Relaxed structures: amorphous SiO2/HfO2 with an oxide layer of 75% Dy and 25% Ho

Each slab has the added oxide between SiO2 below and HfO2 above. Learned potentials melted, quenched and relaxed it. DFT then relaxed only its middle, for up to 12 steps.

A slab (Dy6Hf24Ho2O108Si24), relaxed in r2SCAN:
164
Lattice="10.5 0 0 0 10.5 0 0 0 29" pbc="T T F"
O 0.076 7.246 5.011
O 2.615 6.814 5.187
O 7.717 6.801 5.541
O 3.907 4.44 5.592
O 5.443 2.107 5.678
O 6.523 4.466 5.729
O 1.752 9.341 5.653
O 3.986 0.092 5.838
O 5.176 6.732 5.83
Si 1.427 7.761 5.763
Si 9.23 7.217 5.941
Si 3.738 6.014 6.02
O 6.92 10.473 6.024
O 9.103 8.836 6.126
Si 5.208 3.607 6.155
Si 6.545 5.991 6.297
Si 5.449 0.635 6.357
Si 2.524 10.424 6.585
O 1.488 1.186 6.811
Si 8.323 10.082 6.794
O 9.348 0.839 6.996
O 10.342 3.313 7.025
O 9.539 5.99 6.985
O 1.266 7.563 7.38
Si 0.108 1.765 7.505
O 3.376 6.123 7.605
O 5.057 3.62 7.771
Si 10.142 4.735 7.805
O 6.45 5.825 7.947
O 5.37 0.556 7.977
O 2.964 9.984 8.104
O 7.96 9.428 8.221
O 1.083 5.178 8.416
Si 2.001 6.512 8.376
Si 5.653 4.68 8.835
Si 4.172 0.146 8.983
O 0.184 1.749 9.123
O 9.219 4.574 9.133
O 4.679 9.322 9.737
O 6.647 3.885 9.847
O 4.468 5.162 9.802
Si 8.01 9.174 9.799
O 2.451 6.935 9.864
O 3.8 1.284 10.068
O 6.887 8.047 10.158
O 9.468 8.66 10.302
O 7.63 0.078 10.52
Si 0.257 2.101 10.707
Si 9.737 4.828 10.651
Si 3.588 6.088 10.742
O 10.329 6.284 10.947
Si 5.51 8.552 10.863
O 0.353 3.712 10.984
O 4.513 7.306 11.318
O 1.555 1.564 11.407
Si 7.015 3.822 11.406
O 9.498 1.531 11.522
Si 3.136 1.261 11.6
O 8.473 4.54 11.645
Si 9.825 7.705 11.588
Si 8.055 0.875 11.864
O 7.064 2.244 11.967
O 2.846 5.527 12.017
O 3.106 10.254 12.134
O 5.741 9.32 12.197
O 3.665 2.521 12.507
O 6.106 4.563 12.484
O 8.548 7.496 12.517
Dy 2.659 8.283 12.55
O 0.445 8.366 12.573
O 8.019 0.045 13.228
Dy 2.459 4.149 13.672
Dy 5.614 2.744 13.832
Dy 7.635 5.92 13.863
O 4.688 0.801 14.301
O 3.907 8.308 14.319
Ho 5.903 9.447 14.256
Dy 9.183 8.788 14.371
O 2.274 6.323 14.493
O 9.703 5.949 14.607
O 7.323 7.841 14.783
O 4.026 3.696 15.182
O 6.639 4.386 15.177
Si 3.408 7.183 15.374
O 1.327 4.208 15.676
O 6.438 1.702 15.787
Hf 0.592 6.221 15.883
O 4.702 6.369 15.896
O 8.527 10.344 15.913
Hf 4.384 1.027 16.215
O 2.456 1.526 16.166
O 10.12 7.983 16.369
O 5.212 9.647 16.416
Si 7.775 1.147 16.483
O 2.367 7.709 16.502
Hf 5.298 4.608 16.582
O 8.706 2.456 16.763
Hf 2.428 3.269 17.071
O 4.42 2.703 17.531
O 10.439 5.231 17.739
O 3.461 5.037 17.835
O 7.233 0.449 17.944
O 7.155 4.948 17.941
Dy 8.966 9.082 17.907
Hf 8.885 3.955 18.04
Ho 2.151 9.184 18.13
O 0.274 10.335 18.105
O 3.834 0.202 18.189
Hf 5.488 9.28 18.34
O 6.939 7.947 18.422
O 4.104 8.009 18.816
O 1.891 2.397 18.907
O 1.677 7.448 19.262
O 9.043 2.441 19.37
O 9.184 7.45 19.409
Hf 3.515 6.183 19.469
Hf 7.308 6.323 19.537
Hf 0.266 1.072 19.604
Hf 3.785 1.579 19.601
Hf 0.225 6.209 19.616
Hf 7.249 1.382 19.763
O 5.591 2.443 19.848
O 8.907 4.985 19.996
O 5.443 5.605 20.019
O 2.012 0.052 20.118
O 1.923 5.052 20.146
O 5.653 10.367 20.077
O 8.967 10.468 20.092
O 0.234 1.084 21.735
O 3.725 1.084 21.734
O 7.231 1.08 21.732
O 0.238 6.332 21.716
O 3.721 6.332 21.717
O 7.231 6.326 21.714
O 0.233 3.802 21.927
O 3.733 3.803 21.928
O 7.232 3.797 21.918
O 0.235 9.056 21.918
O 3.731 9.057 21.918
O 7.233 9.052 21.911
Hf 1.982 4.92 22.206
Hf 5.483 4.914 22.201
Hf 8.983 4.913 22.201
Hf 1.983 10.175 22.215
Hf 5.483 10.17 22.21
Hf 8.984 10.169 22.21
Hf 0.232 2.333 23.322
Hf 3.732 2.333 23.321
Hf 7.233 2.33 23.318
Hf 0.235 7.58 23.302
Hf 3.731 7.581 23.303
Hf 7.233 7.578 23.297
O 1.982 1.037 23.697
O 5.483 1.034 23.688
O 8.982 1.032 23.69
O 1.983 3.482 23.741
O 5.486 3.479 23.74
O 8.979 3.478 23.739
O 1.981 6.287 23.681
O 5.481 6.285 23.668
O 8.984 6.282 23.669
O 1.983 8.729 23.734
O 5.485 8.725 23.729
O 8.981 8.723 23.727

A slab (Dy6Hf24Ho2O108Si24), relaxed in r2SCAN:
164
Lattice="10.5 0 0 0 10.5 0 0 0 29" pbc="T T F"
O 1.272 0.677 5.245
O 3.287 2.171 5.212
O 3.533 9.895 5.156
O 3.229 7.18 5.505
O 9.991 2.781 5.599
O 2.45 4.68 5.723
Si 2.821 0.724 5.759
O 9.232 0.253 5.948
O 5.011 3.895 5.899
Si 0.002 1.269 6.006
O 7.404 2.807 6.055
Si 3.462 3.5 6.119
Si 3.416 8.642 6.186
Si 2.376 6.126 6.417
Si 8.826 3.444 6.527
O 8.62 5.064 6.625
O 0.836 6.633 6.579
Si 6.089 3.212 6.903
O 1.993 8.897 6.982
O 4.726 8.61 7.12
O 7.237 9.408 7.074
Si 8.752 9.887 7.247
O 6.768 6.92 7.319
O 3.221 0.674 7.365
O 9.786 8.64 7.42
Si 0.744 7.982 7.509
O 0.48 1.343 7.565
O 5.498 1.942 7.725
O 3.233 3.182 7.718
Si 7.53 5.58 7.741
Si 6.188 8.374 7.737
O 3.021 6.167 7.932
O 6.457 4.384 7.954
O 9.069 2.975 8.069
Si 3.953 1.817 8.267
O 8.807 0.345 8.567
Si 9.789 1.639 8.626
O 1.093 7.486 9.029
O 8.314 6.08 9.098
O 6.07 8.578 9.344
Si 2.51 6.737 9.363
O 3.633 1.479 9.779
O 3.578 7.838 9.809
O 10.257 1.945 10.168
O 9.816 4.627 10.498
O 2.439 5.586 10.508
Si 4.915 8.399 10.482
Si 8.896 5.977 10.604
O 5.94 1.404 10.812
O 7.922 2.929 10.871
Si 9.491 3.169 10.978
Si 4.441 0.92 11.065
O 4.467 9.809 11.134
O 9.924 7.005 11.276
O 7.643 5.936 11.634
O 5.405 7.351 11.602
O 0.554 9.211 11.713
Si 7.141 1.821 11.775
O 8.082 0.558 12.142
Si 2.346 5.625 12.141
O 3.794 1.627 12.346
Dy 10.317 0.49 12.384
Si 0.366 7.776 12.35
O 9.954 2.869 12.528
O 1.973 7.215 12.46
O 0.988 4.859 12.601
Si 6.595 6.792 12.573
O 3.478 5.04 13.069
O 6.729 2.428 13.209
O 7.14 8.024 13.47
O 1.807 0.516 13.58
Si 0.151 3.945 13.606
O 6.147 5.751 13.736
Si 3.381 1.008 13.81
O 10.457 7.721 13.915
O 4.274 10.197 14.075
O 9.493 4.809 14.305
Ho 2.899 8.554 14.28
O 9.569 0.387 14.4
Dy 7.429 0.466 14.413
Dy 7.427 4.15 14.504
O 1.017 3.128 14.666
O 3.4 2.102 15.005
Dy 3.03 4.257 15.033
O 4.385 7.382 15.106
Hf 6.296 7.474 15.338
Dy 0.773 0.937 15.496
O 7.585 2.32 15.742
Dy 10.077 6.628 15.718
O 1.657 5.783 15.832
O 6.972 9.352 15.787
O 7.622 5.915 15.94
O 1.882 9.528 15.904
O 3.648 4.222 17.501
O 6.179 7.408 17.513
O 0.872 7.578 17.532
O 9.015 0.686 17.59
O 1.09 0.915 17.671
Hf 7.819 2.417 17.706
O 8.986 4.242 17.679
O 8.844 7.517 17.666
O 3.53 0.593 17.825
O 1.181 3.978 17.794
O 3.414 7.642 17.771
Hf 2.155 5.941 17.856
Hf 2.261 9.356 17.857
Ho 7.543 9.453 17.879
O 6.439 3.951 18.039
Hf 7.53 5.827 18.064
O 6.426 1.108 18.287
Hf 2.354 2.399 18.257
Hf 4.847 4.322 19.206
Hf 4.885 7.617 19.18
Hf 10.15 7.666 19.226
Hf 4.863 0.453 19.292
Hf 10.197 0.651 19.254
Hf 10.252 4.132 19.274
O 0.84 9.412 19.298
O 0.818 5.914 19.409
O 6.005 9.28 19.365
O 6.059 5.942 19.535
O 8.869 2.404 19.645
O 3.514 5.842 19.628
O 0.99 2.357 19.719
O 3.878 2.451 19.665
O 8.811 5.88 19.72
O 3.528 9.333 19.711
O 8.882 9.415 19.713
O 4.742 0.64 21.364
O 9.993 0.631 21.378
O 4.742 4.138 21.365
O 9.995 4.132 21.381
O 4.743 7.639 21.361
O 9.995 7.634 21.381
O 2.215 0.635 21.559
O 7.467 0.644 21.571
O 2.217 4.138 21.563
O 7.469 4.14 21.569
O 2.214 7.637 21.558
O 7.471 7.642 21.57
Hf 3.334 2.387 21.846
Hf 3.333 5.889 21.845
Hf 3.333 9.387 21.843
Hf 8.585 2.39 21.865
Hf 8.586 5.89 21.865
Hf 8.585 9.393 21.864
Hf 5.995 7.642 22.95
Hf 0.752 0.633 22.958
Hf 5.993 0.643 22.953
Hf 0.754 4.134 22.96
Hf 5.995 4.141 22.952
Hf 0.753 7.635 22.96
O 4.704 2.394 23.321
O 9.962 2.384 23.334
O 4.702 5.895 23.319
O 9.958 5.883 23.338
O 4.702 9.392 23.317
O 9.958 9.391 23.337
O 1.904 2.384 23.377
O 7.145 2.394 23.387
O 1.9 5.889 23.377
O 7.142 5.892 23.382
O 1.902 9.382 23.378
O 7.142 9.393 23.383

A slab (Dy6Hf24Ho2O108Si24), relaxed in r2SCAN:
164
Lattice="10.5 0 0 0 10.5 0 0 0 29" pbc="T T F"
O 6.418 1.572 5.407
O 6.151 4.342 5.432
O 4.098 6.416 5.408
O 1.29 6.825 5.452
O 8.534 3.008 5.579
O 9.166 7.465 5.552
O 7.341 9.453 5.713
O 0.769 2.7 5.978
Si 6.956 3.012 5.976
O 10.021 4.987 6.041
Si 5.498 5.743 6.04
O 6.619 6.899 5.984
O 4.811 10.078 5.972
Si 2.75 7.057 6.147
Si 6.309 0.128 6.166
Si 10.364 6.546 6.182
Si 7.791 7.989 6.266
O 2.642 0.963 6.436
Si 9.867 3.431 6.387
O 2.774 8.665 6.377
Si 3.431 10.082 6.8
Si 2.055 2.389 6.935
O 3.116 3.634 6.955
O 5.06 5.32 7.546
O 2.64 6.227 7.54
O 6.863 2.955 7.609
O 6.517 0.387 7.751
O 10.346 6.828 7.793
Si 3.524 4.917 7.899
O 8.091 8.083 7.874
O 9.66 3.035 7.962
O 3.594 10.123 8.407
O 1.585 2.335 8.493
Si 6.589 1.735 8.636
Si 9.029 7.041 8.713
O 8.13 5.674 8.887
Si 0.187 2.726 9.143
O 5.09 2.167 9.172
O 3.526 4.412 9.417
O 7.494 1.46 9.946
O 4.781 8.296 9.944
Si 3.722 9.581 9.935
O 10.263 1.425 9.97
Si 4.715 3.479 10.038
O 0.19 4.006 10.135
O 6.066 4.369 10.056
Si 7.293 5.336 10.235
O 9.469 7.385 10.258
O 2.256 9.09 10.503
O 7.076 9.444 10.694
O 6.723 6.728 10.937
O 4.275 0.125 10.995
Si 6.011 8.252 11
Si 7.441 0.44 11.238
O 8.311 4.571 11.268
Si 10.246 1.208 11.548
O 4.24 3.113 11.499
Si 9.885 4.224 11.521
Si 9.85 7.189 11.842
O 8.949 0.329 11.858
Si 1.656 9.374 11.989
O 1.012 0.398 12.085
O 10.477 5.62 12.16
O 0.479 8.273 12.218
O 10.108 2.731 12.29
O 6.571 0.992 12.46
O 5.62 8.353 12.57
O 8.703 7.217 12.976
Ho 4.682 0.078 13.059
Si 4.185 3.557 13.058
O 2.724 9.367 13.193
O 5.416 4.603 13.36
Dy 6.598 6.48 13.442
O 2.674 3.657 13.54
O 4.662 2.211 13.897
O 8.523 4.083 14.286
Dy 6.845 2.608 14.386
O 1.896 6.29 14.448
Dy 10.246 5.828 14.63
O 8.273 0.914 14.771
Dy 9.926 2.324 14.766
O 6.87 7.685 15.17
Ho 8.42 9.28 15.311
O 4.121 0.244 15.359
Dy 2.761 2.425 15.388
Dy 2.741 9.032 15.398
O 0.889 0.832 15.485
O 4.07 7.159 15.486
O 10.135 7.83 15.546
O 0.58 4.012 15.599
Si 2.926 5.936 15.625
O 3.642 4.484 15.962
O 6.45 2.519 16.54
Hf 5.749 7.532 16.893
O 6.778 9.555 16.911
O 6.841 5.64 16.96
O 1.928 6.262 16.977
O 9.466 2.352 17.191
O 1.497 9.316 17.202
Hf 5.265 0.526 17.304
O 4.106 2.29 17.283
O 9.665 5.822 17.309
O 4.235 9.176 17.31
O 9.399 9.509 17.325
O 1.505 2.378 17.391
Hf 0.37 0.623 17.539
Hf 5.368 4.144 17.483
Hf 0.266 4.047 17.613
Hf 0.157 7.688 17.567
O 4.577 6.034 17.733
O 6.949 7.633 18.617
O 6.862 0.745 18.748
Hf 8.034 5.825 18.651
Hf 8.091 2.355 18.771
Hf 7.97 9.444 18.77
Hf 2.857 2.377 18.885
O 6.901 4.026 18.898
Hf 2.941 6.02 18.87
Hf 2.87 9.276 18.878
O 1.726 4.29 18.95
O 1.689 0.56 19.051
O 1.594 7.607 19.065
O 4.214 0.57 19.164
O 9.421 0.677 19.248
O 4.221 4.023 19.246
O 9.416 4.071 19.23
O 9.371 7.665 19.192
O 4.099 7.711 19.423
O 3.011 2.381 20.932
O 8.261 2.381 20.934
O 3.011 5.883 20.932
O 8.261 5.882 20.934
O 3.012 9.381 20.931
O 8.262 9.38 20.933
O 0.289 2.378 21.134
O 5.54 2.381 21.13
O 0.289 5.878 21.132
O 5.54 5.88 21.129
O 0.29 9.379 21.131
O 5.54 9.381 21.128
Hf 4.429 0.632 21.416
Hf 9.679 0.627 21.419
Hf 4.428 4.131 21.415
Hf 9.677 4.128 21.42
Hf 4.428 7.63 21.414
Hf 9.677 7.628 21.419
Hf 1.765 2.378 22.519
Hf 7.014 2.379 22.519
Hf 1.765 5.877 22.519
Hf 7.014 5.88 22.519
Hf 1.766 9.377 22.518
Hf 7.013 9.38 22.518
O 0.62 0.627 22.944
O 3.062 0.63 22.888
O 5.869 0.631 22.941
O 8.311 0.629 22.892
O 0.62 4.128 22.947
O 3.06 4.13 22.887
O 5.869 4.131 22.942
O 8.31 4.131 22.893
O 0.621 7.628 22.944
O 3.061 7.631 22.89
O 5.87 7.631 22.941
O 8.31 7.63 22.893

A slab (Dy6Hf24Ho2O108Si24), relaxed in r2SCAN:
164
Lattice="10.5 0 0 0 10.5 0 0 0 29" pbc="T T F"
O 2.559 4.74 5.211
O 4.433 6.752 5.224
O 5.259 4.156 5.28
O 10.474 4.151 5.548
Si 4.066 5.213 5.658
O 2.59 8.597 5.657
O 5.133 9.379 5.72
O 5.955 1.586 5.765
O 10.284 9.016 5.935
O 7.864 3.404 5.958
Si 6.244 3.152 6.145
Si 4.122 8.143 6.063
Si 1.242 4.993 6.162
O 0.971 6.608 6.194
O 7.634 10.082 6.221
Si 6.064 0.06 6.379
Si 1.165 8.214 6.365
Si 9.262 3.897 6.622
Si 8.955 9.348 6.861
O 3.843 5.244 7.257
O 9.126 5.378 7.264
O 8.441 7.936 7.435
O 5.896 3.523 7.69
O 1.379 4.453 7.714
O 4.256 7.725 7.662
O 9.848 2.943 7.837
O 5.434 0.229 7.878
O 1.408 8.662 7.898
O 6.817 6.023 8.038
Si 8.358 6.497 8.114
O 9.446 10.3 8.075
Si 3.867 6.323 8.451
Si 0.545 3.571 8.811
Si 6.134 4.733 8.752
Si 0.401 9.575 8.891
O 2.512 6.65 9.243
Si 5.351 0.445 9.453
O 1.653 2.682 9.513
O 4.855 5.467 9.468
O 1.214 0.228 9.693
O 8.626 6.537 9.73
O 4.987 2.008 9.818
O 7.232 4.103 9.789
O 0.218 8.317 9.925
O 6.869 0.228 10.039
O 10.045 4.052 9.983
O 4.411 9.923 10.262
Si 1.545 7.386 10.364
Si 1.635 1.516 10.641
Si 8.59 3.762 10.607
O 8.375 2.204 11.064
O 2.472 8.457 11.134
O 1.087 6.187 11.284
Si 8.156 6.338 11.296
Si 7.272 1.022 11.363
O 3.064 1.741 11.388
Si 4.547 2.4 11.359
Si 3.832 9.158 11.611
O 6.626 6.446 11.709
O 0.541 1.66 11.803
O 8.68 4.836 11.832
O 5.916 1.616 12.126
O 4.649 3.812 12.09
O 4.839 8.049 12.189
O 8.919 7.331 12.32
O 8.071 0.056 12.387
O 3.569 10.184 12.807
Dy 4.492 5.941 12.9
Hf 9.609 1.234 13.082
Dy 0.15 6.109 13.128
Dy 6.965 8.264 13.124
O 8.624 2.667 13.749
O 0.557 8.051 13.931
O 2.565 6.222 13.998
Dy 6.405 2.641 14.231
O 6.003 9.933 14.368
O 5.868 6.866 14.503
O 10.138 0.129 14.647
Hf 3.86 10.427 14.72
O 8.505 8.779 14.801
Si 10.121 8.979 14.862
O 2.159 0.647 15.062
O 4.594 1.833 15.084
O 5.436 4.471 15.057
O 0.03 5.737 15.431
O 7.864 5.472 15.512
Si 6.26 5.781 15.645
Hf 1.961 7.142 15.674
O 3.479 8.555 15.678
O 7.352 1.569 15.91
Hf 7.093 10.065 15.911
Si 9.275 5.276 16.322
O 0.426 8.75 16.259
Ho 3.982 3.367 16.583
Ho 0.897 0.47 16.664
O 6.931 8.234 16.734
O 2.687 5.421 16.761
O 9.247 3.794 16.989
O 5.803 5.997 17.225
O 5.511 10.365 17.24
O 9.363 1.001 17.531
O 2.345 2.028 17.457
Dy 4.678 8.085 17.58
Hf 7.848 2.45 17.702
O 5.937 3.142 17.689
O 9.224 6.2 17.699
O 2.375 7.596 17.885
Hf 7.814 7.712 18.413
O 0.971 10.008 18.726
Hf 2.388 5.669 18.797
O 3.627 4.01 18.876
O 9.175 8.879 18.974
O 0.901 4.211 19.146
Dy 5.816 4.791 19.231
O 6.296 8.715 19.205
O 3.833 9.385 19.209
Hf 5.535 0.067 19.263
Hf 9.564 0.221 19.34
Hf 2.301 2.491 19.318
O 7.999 3.748 19.326
Hf 9.502 4.982 19.363
O 7.521 1.04 19.476
Hf 2.054 8.665 19.543
O 4.046 6.522 19.696
O 7.67 6.277 19.822
O 0.82 6.802 19.839
O 4.063 1.472 19.852
O 0.526 1.618 19.915
O 2.35 0.007 21.464
O 5.848 0.008 21.464
O 9.351 0.008 21.465
O 2.348 5.258 21.463
O 5.849 5.259 21.463
O 9.351 5.258 21.462
O 2.349 2.533 21.656
O 5.849 2.534 21.659
O 9.347 2.534 21.656
O 2.349 7.785 21.654
O 5.849 7.785 21.658
O 9.349 7.784 21.656
Hf 0.597 1.419 21.946
Hf 4.099 1.418 21.947
Hf 7.598 1.419 21.947
Hf 0.598 6.669 21.945
Hf 4.098 6.67 21.945
Hf 7.598 6.67 21.945
Hf 2.349 4.005 23.046
Hf 5.849 4.005 23.046
Hf 9.349 4.005 23.046
Hf 2.349 9.254 23.047
Hf 5.85 9.255 23.048
Hf 9.35 9.255 23.048
O 0.6 0.049 23.421
O 4.099 0.048 23.422
O 7.599 0.047 23.421
O 0.598 5.299 23.419
O 4.098 5.299 23.419
O 7.601 5.298 23.419
O 0.598 2.858 23.469
O 4.099 2.858 23.472
O 7.598 2.857 23.474
O 0.599 8.107 23.471
O 4.098 8.107 23.471
O 7.599 8.106 23.473

A slab (Dy6Hf24Ho2O108Si24), relaxed in r2SCAN:
164
Lattice="10.5 0 0 0 10.5 0 0 0 29" pbc="T T F"
O 8.712 0.802 5.226
O 0.924 1.578 5.34
O 3.571 0.845 5.393
O 3.072 6.178 5.381
O 9.361 3.34 5.468
O 2.744 3.464 5.481
O 6.132 10.405 5.624
O 8.337 8.736 5.667
Si 9.87 1.815 5.805
O 0.664 5.128 5.789
Si 2.43 1.911 5.909
O 8.807 6.131 5.877
O 4.128 8.732 5.851
Si 2.249 4.91 6.03
Si 7.721 10.218 5.969
Si 9.651 4.77 6.211
Si 4.583 10.281 6.15
Si 3.612 7.319 6.438
Si 8.448 7.494 6.707
O 4.711 6.505 7.316
O 9.931 1.533 7.409
O 7.008 7.413 7.401
O 2.352 7.602 7.447
O 2.51 1.845 7.537
O 7.852 10.403 7.582
O 2.392 4.998 7.654
O 4.439 0.126 7.753
O 9.295 4.494 7.784
O 9.434 7.773 7.985
O 7.606 2.42 8.078
O 6.715 4.896 8.165
Si 6.062 6.389 8.176
Si 8.604 1.15 8.262
Si 7.96 3.932 8.536
Si 2.115 6.365 8.486
Si 3.667 1.329 8.555
O 4.771 2.489 8.931
O 0.711 6.476 9.242
Si 9.993 7.482 9.429
O 5.693 6.951 9.641
O 3.168 6.271 9.716
O 8.976 0.824 9.779
O 2.901 0.669 9.892
O 10.444 8.957 9.991
O 8.326 3.976 10.124
Si 5.051 3.075 10.445
O 8.804 6.918 10.375
Si 4.55 6.176 10.519
O 5.297 4.694 10.642
Si 9.44 10.024 10.649
O 7.989 9.305 10.986
O 3.573 2.996 11.091
O 6.206 2.318 11.229
Si 3.025 0.144 11.448
O 10.354 5.024 11.516
Si 8.971 4.164 11.615
Si 8.152 7.767 11.602
O 4.465 10.104 11.717
O 9.852 0.209 12.003
O 4.364 6.647 12.027
O 1.933 9.455 12.03
O 6.809 7.236 12.203
Ho 7.701 1.229 12.268
O 9.331 2.764 12.354
O 2.516 1.356 12.58
Si 3.068 2.959 12.605
O 1.564 6.71 12.619
O 9.284 7.891 12.749
O 1.951 4.08 12.794
O 7.971 4.736 12.777
Si 0.827 5.252 12.798
Dy 5.215 8.56 13.029
Si 1.919 8.183 13.137
Dy 5.945 5.318 13.164
O 6.626 10.197 13.544
O 4.276 3.279 13.646
Dy 0.65 0.432 13.698
O 10.45 5.09 14.136
O 3.189 8.441 14.091
Si 9.527 8.445 14.246
O 0.698 8.603 14.187
O 7.906 2.012 14.394
O 0.418 2.389 14.53
O 9.14 9.997 14.547
Hf 9.283 3.498 14.597
O 5.566 7.003 14.597
Hf 7.189 0.313 15.263
O 6.211 4.508 15.303
O 8.867 7.512 15.345
O 5.542 1.278 15.727
Hf 4.818 3.088 15.665
O 1.427 0.274 15.839
O 2.852 2.877 16.241
Dy 2.602 8.9 16.323
Hf 1.076 2.1 16.438
Hf 5.492 6.245 16.365
O 9.69 3.124 16.647
O 6.631 9.371 16.623
O 4.021 4.957 16.72
Hf 8.272 8.245 17.119
O 1.141 7.747 17.202
O 4.245 7.566 17.387
O 9.262 9.949 17.436
O 6.899 6.609 17.718
O 5.066 2.905 17.785
O 3.29 10.185 18.005
O 9.363 6.779 18.075
Hf 3.188 3.836 18.196
O 1.413 2.81 18.36
Dy 5.366 9.91 18.501
O 2.286 5.523 18.78
Hf 0.751 6.921 18.893
O 7.754 1.538 18.98
Ho 9.637 3.129 18.96
O 7.643 4.33 19.164
O 7.68 8.627 19.182
Hf 3.902 6.79 19.279
Hf 8.852 10.274 19.334
Hf 6.218 2.875 19.353
Hf 8.095 6.235 19.43
O 2.344 7.992 19.65
Dy 1.896 10.077 19.648
O 4.772 4.802 19.688
O 10.387 1.108 19.81
O 10.069 5.151 19.805
O 10.387 8.673 19.831
O 5.146 1.255 19.877
O 5.029 8.31 19.895
O 3.564 3.103 21.462
O 8.819 3.122 21.462
O 3.57 6.593 21.468
O 8.822 6.621 21.46
O 3.564 10.116 21.471
O 8.816 10.11 21.47
O 6.093 3.112 21.65
O 0.841 3.115 21.664
O 0.849 6.615 21.661
O 6.095 6.609 21.651
O 0.842 10.112 21.676
O 6.088 10.114 21.666
Hf 4.973 4.859 21.946
Hf 10.229 4.867 21.947
Hf 4.981 8.358 21.95
Hf 4.972 1.364 21.952
Hf 10.23 1.365 21.954
Hf 10.229 8.362 21.959
Hf 7.558 3.117 23.042
Hf 7.563 6.612 23.042
Hf 2.313 3.111 23.051
Hf 2.313 6.606 23.053
Hf 2.314 10.11 23.06
Hf 7.561 10.114 23.05
O 3.603 1.363 23.428
O 8.849 1.371 23.416
O 3.603 4.85 23.422
O 8.85 4.871 23.413
O 3.605 8.354 23.416
O 8.853 8.363 23.426
O 1.162 1.365 23.485
O 6.41 1.37 23.475
O 1.16 4.865 23.48
O 6.408 4.863 23.471
O 1.165 8.357 23.49
O 6.414 8.36 23.474

A slab (Dy6Hf24Ho2O108Si24), relaxed in r2SCAN:
164
Lattice="10.5 0 0 0 10.5 0 0 0 29" pbc="T T F"
O 4.519 5.859 5.077
O 6.736 7.377 5.216
O 4.384 8.617 5.179
O 4.951 3.143 5.412
O 5.227 0.574 5.614
O 8.844 5.83 5.554
Si 5.155 7.275 5.6
O 8.979 3.137 5.753
O 2.621 10.382 5.866
O 0.638 4.596 6.011
Si 4.517 4.554 6.068
Si 4.161 9.939 6.085
Si 8.043 7.101 6.151
O 9.036 8.365 6.213
O 8.569 0.456 6.26
O 1.422 2.11 6.321
Si 9.541 4.578 6.27
Si 5.426 1.963 6.429
Si 8.461 1.982 6.775
O 3.075 4.313 6.761
Si 1.598 0.597 6.902
Si 1.624 3.633 6.875
O 6.899 2.22 6.994
Si 9.264 9.726 7.049
O 0.322 10.137 7.094
O 5.689 4.797 7.175
O 5.017 7.252 7.226
O 7.51 6.721 7.649
O 4.37 9.854 7.725
O 4.508 1.939 7.783
O 9.303 4.631 7.904
Si 6.006 6.187 7.947
O 9.339 2.092 8.156
O 2.257 0.732 8.38
O 1.1 3.578 8.428
O 8.564 9.489 8.517
Si 3.866 0.668 8.566
Si 10.008 3.449 8.789
O 5.927 6.107 9.519
Si 8.381 9.978 10.041
O 4.049 0.194 10.157
O 7.238 0.533 10.38
O 9.87 3.783 10.38
O 3.511 5.6 10.419
O 9.864 0.058 10.471
O 2.761 8.104 10.681
Si 5.102 5.582 10.762
O 8.055 8.608 10.863
O 1.021 5.797 10.993
O 5.626 4.12 11.231
Si 2.432 6.553 11.199
Si 3.176 9.613 11.176
Si 10.129 5.052 11.446
O 8.974 6.175 11.406
O 1.777 10.376 11.467
O 0.035 8.281 11.648
Si 0.232 9.879 11.663
Si 8.966 7.734 11.902
Ho 5.872 0.577 11.988
O 5.302 6.619 12.013
O 4.174 9.632 12.444
O 2.798 6.513 12.797
Si 5.852 3.89 12.854
O 10.167 4.336 12.905
O 10.233 0.052 13.031
Dy 0.323 2.184 13.104
O 5.685 2.337 13.201
Si 4.344 6.232 13.283
O 7.258 4.433 13.374
O 8.539 8.069 13.374
O 4.585 4.66 13.561
O 6.555 10.397 13.882
O 9.134 2.149 14.417
O 1.888 2.241 14.361
Dy 8.638 9.942 14.543
O 4.598 7.063 14.601
Ho 4.796 9.292 14.613
Hf 8.73 4.308 14.734
O 4.162 0.737 15.357
O 9.169 6.087 15.429
Dy 5.982 1.913 15.548
O 10.238 8.592 15.816
O 7.656 8.369 15.96
O 7.924 0.949 16.128
Hf 2.636 1.77 16.068
O 7.331 3.681 16.105
Si 9.042 7.51 16.144
Si 9.345 1.869 16.218
O 10.043 3.457 16.16
O 3.421 8.819 16.159
O 0.146 0.823 16.29
O 3.913 3.296 16.316
Dy 3.246 6.746 16.377
Hf 0.474 9.6 17.531
O 2.304 0.16 17.633
O 2.316 5.281 17.782
O 4.84 7.361 17.801
O 9.157 7.363 17.772
O 5.611 2.284 17.946
O 5.464 10.126 17.925
O 9.03 2.216 17.955
O 2.108 2.621 18.033
O 1.89 7.965 17.985
Dy 7.28 8.96 18.117
O 9.126 10.005 18.135
Hf 7.282 3.565 18.187
Hf 3.718 9.198 18.216
Hf 3.866 3.826 18.349
Dy 0.244 3.858 18.26
O 5.747 4.861 18.463
O 8.653 4.857 18.721
O 0.511 0.017 19.485
Hf 1.982 6.577 19.54
Hf 9.119 0.963 19.604
Hf 5.587 1.05 19.573
Hf 2.074 1.257 19.582
Hf 5.289 6.486 19.58
Hf 9.229 6.555 19.617
O 0.413 5.379 19.743
O 3.746 0.069 19.789
O 7.222 7.447 19.844
O 7.292 10.49 19.813
O 3.669 5.321 19.853
O 0.266 2.485 20.043
O 3.855 2.604 19.995
O 7.274 2.561 20.005
O 3.757 7.909 20.003
O 0.263 7.835 20.068
O 2.034 1.406 21.7
O 5.526 1.404 21.701
O 9.02 1.404 21.702
O 2.03 6.662 21.675
O 5.523 6.657 21.679
O 9.022 6.659 21.676
O 2.03 3.933 21.885
O 5.525 3.93 21.895
O 9.026 3.93 21.891
O 2.032 9.189 21.873
O 5.535 9.187 21.876
O 9.03 9.188 21.874
Hf 0.278 2.818 22.183
Hf 3.777 2.815 22.187
Hf 7.275 2.816 22.189
Hf 0.281 8.072 22.154
Hf 3.782 8.07 22.155
Hf 7.28 8.069 22.158
Hf 2.033 0.148 23.277
Hf 5.533 0.148 23.28
Hf 9.03 0.148 23.279
Hf 2.029 5.411 23.264
Hf 5.526 5.411 23.271
Hf 9.027 5.41 23.266
O 0.277 6.702 23.625
O 3.775 6.702 23.633
O 7.275 6.703 23.634
O 0.28 1.444 23.653
O 3.779 1.442 23.662
O 7.275 1.444 23.663
O 0.28 4.263 23.7
O 3.774 4.26 23.708
O 7.278 4.263 23.706
O 0.282 9.5 23.692
O 3.784 9.498 23.692
O 7.284 9.499 23.697
